Relaxed structures: I41/amd Sn(100) on Pmmn Ag3Sn(001)

3 cells of Sn(100) on 2 of Ag3Sn(001), with [010] along [010]; the film is strained by +3.2% and −0.3% in the plane and −1.6% along its normal. The learned potential PET-MAD placed the film on the substrate, for up to three pairs of terminations. DFT then relaxed up to 6 Å on each side of the interface, with the rest of the substrate held and the rest of the film rigid, and the same atoms of each slab alone.

The interface (Ag36Sn36), relaxed in r2SCAN+rVV10:
72
Lattice="0 6.0215 0 -9.527 0 0 0 0 38.4" pbc="T T F"
Sn -7.144 0.001 6.844
Sn -2.381 0.001 6.844
Ag -7.143 3.011 7.077
Ag -2.38 3.011 7.077
Ag -9.523 1.472 7.719
Ag -4.76 1.472 7.719
Ag -9.525 4.548 7.723
Ag -4.762 4.548 7.723
Ag -7.144 1.474 9.471
Ag -2.381 1.474 9.471
Ag -7.145 4.544 9.473
Ag -2.381 4.544 9.473
Sn -4.764 3.009 10.329
Sn 0 3.009 10.329
Ag -4.765 6.021 10.274
Ag -0.002 6.021 10.274
Sn -7.145 0 12.054
Sn -2.382 0 12.054
Ag -7.145 3.011 12.079
Ag -2.382 3.011 12.079
Ag -4.764 1.505 12.925
Ag 0 1.505 12.925
Ag -4.764 4.517 12.925
Ag 0 4.517 12.925
Ag -7.145 1.506 14.61
Ag -2.382 1.506 14.61
Ag -7.145 4.516 14.61
Ag -2.382 4.516 14.61
Ag -4.764 0 15.456
Ag 0 0 15.456
Sn -4.764 3.011 15.481
Sn 0 3.011 15.481
Ag -2.36 3.009 17.25
Ag -7.168 3.009 17.252
Sn -7.145 6.019 17.259
Sn -2.381 6.019 17.252
Ag -4.765 1.522 18.028
Ag -4.765 4.493 18.027
Ag 0 1.492 18.087
Ag 0 4.524 18.087
Ag -7.167 1.506 19.822
Ag -2.365 1.502 19.812
Ag -7.167 4.508 19.822
Ag -2.365 4.512 19.813
Ag -4.766 6.016 20.433
Sn -4.762 3.006 20.574
Sn -0.005 3.005 20.598
Ag -0.005 6.016 20.599
Sn -6.63 6.001 22.603
Sn -2.924 6.002 22.622
Sn -6.493 2.989 23.141
Sn -3.113 2.99 23.155
Sn -0.045 2.989 23.524
Sn -0.012 6 23.491
Sn -4.805 5.991 25.166
Sn -4.788 2.98 25.703
Sn -7.887 2.979 26.074
Sn -1.687 2.981 26.095
Sn -7.888 5.989 26.083
Sn -1.729 5.991 26.056
Sn -6.524 2.986 28.853
Sn -3.348 2.986 28.853
Sn -0.172 2.986 28.853
Sn -9.473 6 28.851
Sn -6.298 6 28.851
Sn -3.122 6 28.851
Sn -8.009 2.996 31.563
Sn -4.834 2.996 31.563
Sn -1.658 2.996 31.563
Sn -7.999 6.007 31.558
Sn -4.823 6.007 31.558
Sn -1.648 6.007 31.558

The strained slab of I41/amd Sn(100) alone (Sn24), relaxed in r2SCAN+rVV10:
24
Lattice="0 6.0215 0 -9.527 0 0 0 0 21.6" pbc="T T F"
Sn -6.39 2.994 6.629
Sn -3.216 2.995 6.624
Sn -0.039 2.995 6.626
Sn -6.391 6.006 6.624
Sn -3.216 6.008 6.625
Sn -0.038 6.007 6.626
Sn -7.93 2.984 9.33
Sn -4.752 2.983 9.33
Sn -1.578 2.981 9.329
Sn -8.021 5.994 9.328
Sn -4.847 5.994 9.329
Sn -1.67 5.991 9.329
Sn -6.496 2.979 12.266
Sn -3.321 2.979 12.266
Sn -0.145 2.979 12.266
Sn -9.446 5.993 12.264
Sn -6.27 5.993 12.264
Sn -3.094 5.993 12.264
Sn -7.982 2.989 14.976
Sn -4.806 2.989 14.976
Sn -1.631 2.989 14.976
Sn -7.971 6 14.972
Sn -4.796 6 14.972
Sn -1.62 6 14.972
